Relaxed surfaces of Al2CdSiP4 (Pmn21)

Miller indices refer to the conventional cell with roughly a = 7.8 Å, b = 6.7 Å, c = 6.4 Å. A slab's termination, or an adsorbate's site, needn't be the most stable one. Unless it was free, the lattice is the bulk crystal's, which may come from another functional.

A (010) slab (8 Al, 4 Cd, 16 P and 4 Si atoms), relaxed in r2SCAN+rVV10:
32
Lattice="6.3865 0 0 0 7.8374 0 0 0 25.6975" pbc="T T F"
P 3.617 0 6.917
P 4.158 3.919 7.465
Cd 5.982 0 7.605
Si 6.218 3.919 8.005
Al 3.309 1.831 8.318
Al 3.309 6.007 8.318
P 0.892 2.061 8.437
P 0.892 5.776 8.437
P 4.065 1.807 10.593
P 4.065 6.03 10.593
Al 0.05 1.956 10.685
Al 0.05 5.881 10.685
P 1.014 0 11.571
Si 3.278 0 11.652
Cd 3.244 3.919 11.751
P 0.697 3.919 11.871
P 3.891 0 13.827
Cd 0.051 0 13.946
Si 0.085 3.919 14.045
P 4.208 3.919 14.127
Al 3.243 1.962 15.012
Al 3.243 5.875 15.012
P 0.872 2.111 15.104
P 0.872 5.726 15.104
P 4.085 1.857 17.261
P 4.085 5.98 17.261
Al 0.116 2.088 17.38
Al 0.116 5.75 17.38
Si 3.025 0 17.693
Cd 2.789 3.919 18.093
P 0.965 0 18.233
P 0.424 3.919 18.781

A (110) slab (12 Al, 6 Cd, 24 P and 6 Si atoms), relaxed in r2SCAN+rVV10:
48
Lattice="6.3865 0 0 0 10.2693 0 0 0 28.6537" pbc="T T F"
P 0.531 2.448 7.116
P 4.019 10.05 7.528
Cd 2.946 2.046 7.603
Al 6.148 0.479 8.042
P 0.784 5.855 8.332
Si 0.101 3.776 8.85
P 4.19 3.803 9.001
Al 2.988 5.773 8.961
P 0.989 9.39 9.483
Si 3.254 9.544 9.538
P 4.068 7.499 10.019
Al 0.058 7.292 10.052
P 0.865 3.074 10.857
Al 3.241 2.889 10.987
P 3.87 0.617 11.266
Cd 0.049 0.682 11.337
P 0.675 6.646 12.28
Cd 3.228 6.608 12.294
Al 0.056 4.379 12.638
P 4.067 4.231 12.751
Al 3.24 10.21 13.452
P 0.867 10.095 13.592
Si 0.057 8.039 13.94
P 4.191 8.141 14.074
P 0.998 3.426 14.58
Si 3.251 3.528 14.714
P 4.061 1.472 15.062
Al 0.047 1.357 15.202
P 0.874 7.335 15.903
Al 3.249 7.187 16.016
P 3.868 4.92 16.373
Cd 0.035 4.959 16.36
Cd 3.242 0.615 17.317
P 0.677 0.68 17.388
Al 0.048 8.678 17.667
P 4.058 8.493 17.797
P 0.875 4.067 18.635
Al 3.251 4.275 18.601
Si 0.061 2.023 19.116
P 4.182 2.177 19.17
Al 6.181 5.794 19.693
P 0.997 7.763 19.653
Si 3.294 7.791 19.804
P 3.978 5.712 20.322
Al 2.955 0.819 20.611
P 0.826 1.517 21.126
Cd 6.14 9.521 21.05
P 3.724 9.119 21.538

A (100) slab (8 Al, 4 Cd, 16 P and 4 Si atoms), relaxed in r2SCAN+rVV10 with the first 16 atoms held:
32
Lattice="6.3865 0 0 0 6.6358 0 0 0 28.2515" pbc="T T F"
P 0.826 2.228 11.109
Al 0.005 4.439 11.248
Al 3.198 2.197 11.281
P 4.02 4.408 11.421
P 3.832 0.977 13.224
Cd 6.381 1.057 13.224
P 0.95 5.318 13.224
Si 3.205 5.451 13.224
P 4.02 4.408 15.027
Al 3.198 2.197 15.167
Al 0.005 4.439 15.2
P 0.826 2.228 15.339
Si 0.012 1.184 17.143
P 4.143 1.318 17.143
Cd 3.187 5.579 17.143
P 0.638 5.659 17.143
P 3.958 4.567 6.889
P 0.802 2.177 7.38
Al 3.055 2.697 7.786
Al 6.018 4.175 7.761
Cd 3.223 5.53 9.179
Si 0.032 1.22 9.26
P 4.138 1.288 9.31
P 0.643 5.664 9.296
P 0.816 2.231 18.946
Al 0.054 4.459 19.123
Al 3.189 2.168 19.16
P 4.049 4.378 19.31
Si 2.921 5.797 20.553
Cd 6.13 0.761 20.733
P 3.686 1.078 21.199
P 0.937 5.221 21.158

A (230) slab (24 Al, 12 Cd, 48 P and 12 Si atoms), relaxed in r2SCAN+rVV10:
96
Lattice="6.3865 0 0 0 26.9992 0 0 0 25.9794" pbc="T T F"
P 4.024 7.166 7.081
P 0.835 2.849 7.167
P 0.536 9.875 7.181
P 4.219 0.621 7.367
Cd 2.952 9.39 7.582
Al 6.143 7.778 7.728
Al 3.067 2.575 7.795
Si 6.293 1.024 7.891
P 3.667 24.019 8.814
P 0.998 6.163 8.874
Si 3.263 6.298 8.962
P 0.792 13 9.04
Al 0.063 4.027 9.118
P 4.079 4.187 9.066
Si 0.105 10.861 9.137
P 4.029 17.283 9.06
P 0.576 19.964 9.139
P 0.921 26.553 9.117
Al 3.348 26.269 9.171
P 4.194 10.867 9.264
Cd 6.04 24.294 9.428
Al 2.996 12.808 9.645
Cd 3.011 19.531 9.56
Al 6.168 17.86 9.664
P 1.006 16.241 10.817
P 3.881 7.299 10.896
Si 3.271 16.408 10.943
Al 3.257 23.182 10.947
Cd 0.058 7.348 11.01
P 0.874 9.777 10.961
Al 0.071 14.069 11.021
P 4.08 14.302 11.016
P 4.075 0.449 11.132
Al 0.063 0.608 11.115
P 0.696 2.91 11.141
Cd 3.253 2.868 11.144
Al 3.252 9.595 11.051
Si 0.061 20.872 11.1
P 0.882 22.969 11.193
P 4.187 21.013 11.269
P 1.022 26.324 12.837
Al 3.245 6.249 12.929
Cd 0.051 17.409 12.909
P 3.871 17.406 12.898
P 0.873 19.852 12.945
P 4.065 24.316 12.917
Si 0.093 4.007 13.027
P 4.066 10.56 13.034
Al 0.063 10.701 12.971
Al 3.257 19.711 13.009
Si 3.286 26.404 12.953
P 4.215 4.088 13.143
P 0.872 6.096 13.062
P 0.677 13.006 13.081
Cd 3.244 13.003 13.07
Al 0.052 24.162 13.051
P 0.994 9.399 14.711
Cd 0.06 0.545 14.835
P 3.889 0.503 14.839
P 0.882 2.964 14.848
P 4.076 7.443 14.786
Al 3.257 2.805 14.864
Si 3.254 9.54 14.88
Al 0.059 20.817 14.929
Al 0.063 7.23 15.032
Si 0.078 14.004 15.037
P 0.887 16.11 14.963
Al 3.264 16.343 14.958
P 4.067 20.635 15.019
Cd 3.251 23.064 14.969
P 0.688 23.113 15.083
P 4.199 14.171 15.162
Al 2.975 12.552 16.315
Al 6.19 17.603 16.334
Cd 6.204 10.881 16.419
Cd 2.847 6.118 16.551
P 1 19.545 16.715
Al 0.155 4.143 16.809
P 3.769 10.448 16.84
Si 3.298 19.551 16.842
P 4.115 3.859 16.862
P 0.835 13.129 16.92
P 3.985 17.412 16.94
P 0.886 26.225 16.913
Al 3.256 26.384 16.861
Si 0.07 24.114 17.018
P 4.191 24.248 17.105
P 0.474 6.393 17.166
Si 3.1 2.389 18.088
Al 6.26 0.837 18.184
Al 2.95 22.634 18.251
Cd 6.146 21.022 18.397
P 1.026 2.792 18.612
P 4.029 0.563 18.812
P 3.73 20.537 18.798
P 0.83 23.246 18.898

A (120) slab (16 Al, 8 Cd, 32 P and 8 Si atoms), relaxed in r2SCAN+rVV10:
64
Lattice="6.3865 0 0 0 17.0216 0 0 0 25.9478" pbc="T T F"
P 4.215 1.389 7.268
P 0.833 3.62 7.319
P 4.018 7.922 7.73
Si 6.289 1.726 7.834
Al 3.064 3.283 7.917
P 0.564 10.582 8.131
P 3.659 14.664 8.283
Al 6.147 8.442 8.422
Cd 2.999 10.104 8.501
P 0.916 0.125 8.886
Cd 6.034 14.87 8.923
Al 3.342 16.859 8.901
Al 0.061 4.566 9.396
P 4.078 4.736 9.367
P 0.997 6.716 9.402
Si 3.264 6.847 9.505
Si 0.05 11.27 10.184
Al 3.249 13.584 10.303
P 4.175 11.387 10.359
P 0.873 13.339 10.516
P 4.069 0.774 10.986
Al 0.057 0.933 10.992
P 0.69 3.218 11.276
Cd 3.248 3.179 11.271
P 3.869 7.63 11.544
Cd 0.045 7.631 11.659
P 0.863 10.046 11.897
Al 3.242 9.907 11.951
P 4.059 14.473 12.394
Al 0.047 14.295 12.515
P 1.015 16.47 12.548
Si 3.279 16.542 12.672
Si 0.086 4.088 13.276
P 4.208 4.16 13.4
Al 3.24 6.336 13.433
P 0.866 6.157 13.554
Al 0.049 10.723 13.996
P 4.056 10.584 14.051
Cd 3.238 12.999 14.289
P 0.676 13.001 14.404
Cd 0.055 0.43 14.677
P 3.883 0.391 14.672
Al 3.25 2.676 14.956
P 0.875 2.834 14.962
P 4.066 7.291 15.432
Al 0.055 7.046 15.644
P 0.982 9.243 15.589
Si 3.243 9.36 15.764
Si 0.07 13.783 16.443
P 4.19 13.914 16.546
P 0.884 15.894 16.581
Al 3.254 16.065 16.552
Al 0.149 3.772 17.047
Cd 2.84 5.76 17.025
P 4.11 3.484 17.062
Cd 6.193 10.526 17.447
Al 2.954 12.188 17.526
P 0.465 5.967 17.664
P 3.757 10.048 17.817
Al 6.258 0.326 18.031
Si 3.096 1.883 18.114
P 0.825 12.708 18.217
P 4.026 17.01 18.629
P 1.022 2.22 18.68

A (210) slab (16 Al, 8 Cd, 32 P and 8 Si atoms), relaxed in r2SCAN+rVV10:
64
Lattice="6.3865 0 0 0 15.413 0 0 0 25.8798" pbc="T T F"
P 0.756 12.766 6.839
P 0.903 8.573 7.117
P 0.5 1.159 7.191
P 0.76 4.794 7.288
Cd 2.906 1.021 7.731
Al 2.76 12.559 7.799
Al 2.954 4.905 7.913
Si 2.874 8.68 7.86
P 4.104 6.893 8.226
Cd 0.105 10.759 8.263
Al 0.131 14.5 8.29
Si 0.104 2.957 8.431
Al 0.133 6.774 8.416
P 3.893 10.557 8.407
P 4.191 3.064 8.562
P 4.095 14.35 8.559
P 0.995 14.278 10.534
P 0.876 3.004 10.556
Al 3.244 2.847 10.735
P 0.695 6.854 10.742
Al 3.245 10.625 10.733
Si 3.248 14.385 10.652
Cd 3.253 6.784 10.758
P 0.866 10.554 10.786
P 4.082 12.593 11.704
P 3.898 0.819 11.765
Cd 0.065 0.9 11.751
Al 0.077 4.821 11.808
Si 0.084 8.737 11.825
Al 0.075 12.533 11.817
P 4.21 8.831 11.915
P 4.088 4.694 11.958
P 0.894 8.727 13.922
P 1.016 4.589 13.965
Al 3.268 0.887 14.062
Si 3.277 4.684 14.055
Al 3.271 8.6 14.072
Cd 3.258 12.521 14.129
P 0.705 12.601 14.115
P 0.889 0.827 14.176
Al 0.051 2.795 15.147
P 4.059 2.866 15.094
Cd 0.06 6.636 15.122
P 3.888 6.566 15.138
Al 0.051 10.574 15.145
Si 0.055 14.449 15.227
P 4.07 10.417 15.324
P 4.189 14.556 15.346
P 0.998 10.356 17.318
P 0.901 14.484 17.321
Si 3.297 10.464 17.449
P 0.7 2.864 17.473
Al 3.326 6.646 17.463
Cd 3.299 2.661 17.617
Al 3.324 14.333 17.59
P 0.911 6.527 17.654
Si 6.068 4.741 18.02
Al 6.147 8.515 17.967
Al 5.954 0.861 18.081
Cd 6.099 12.4 18.149
P 3.954 8.626 18.592
P 3.693 12.261 18.688
P 4.096 4.847 18.762
P 3.95 0.654 19.041
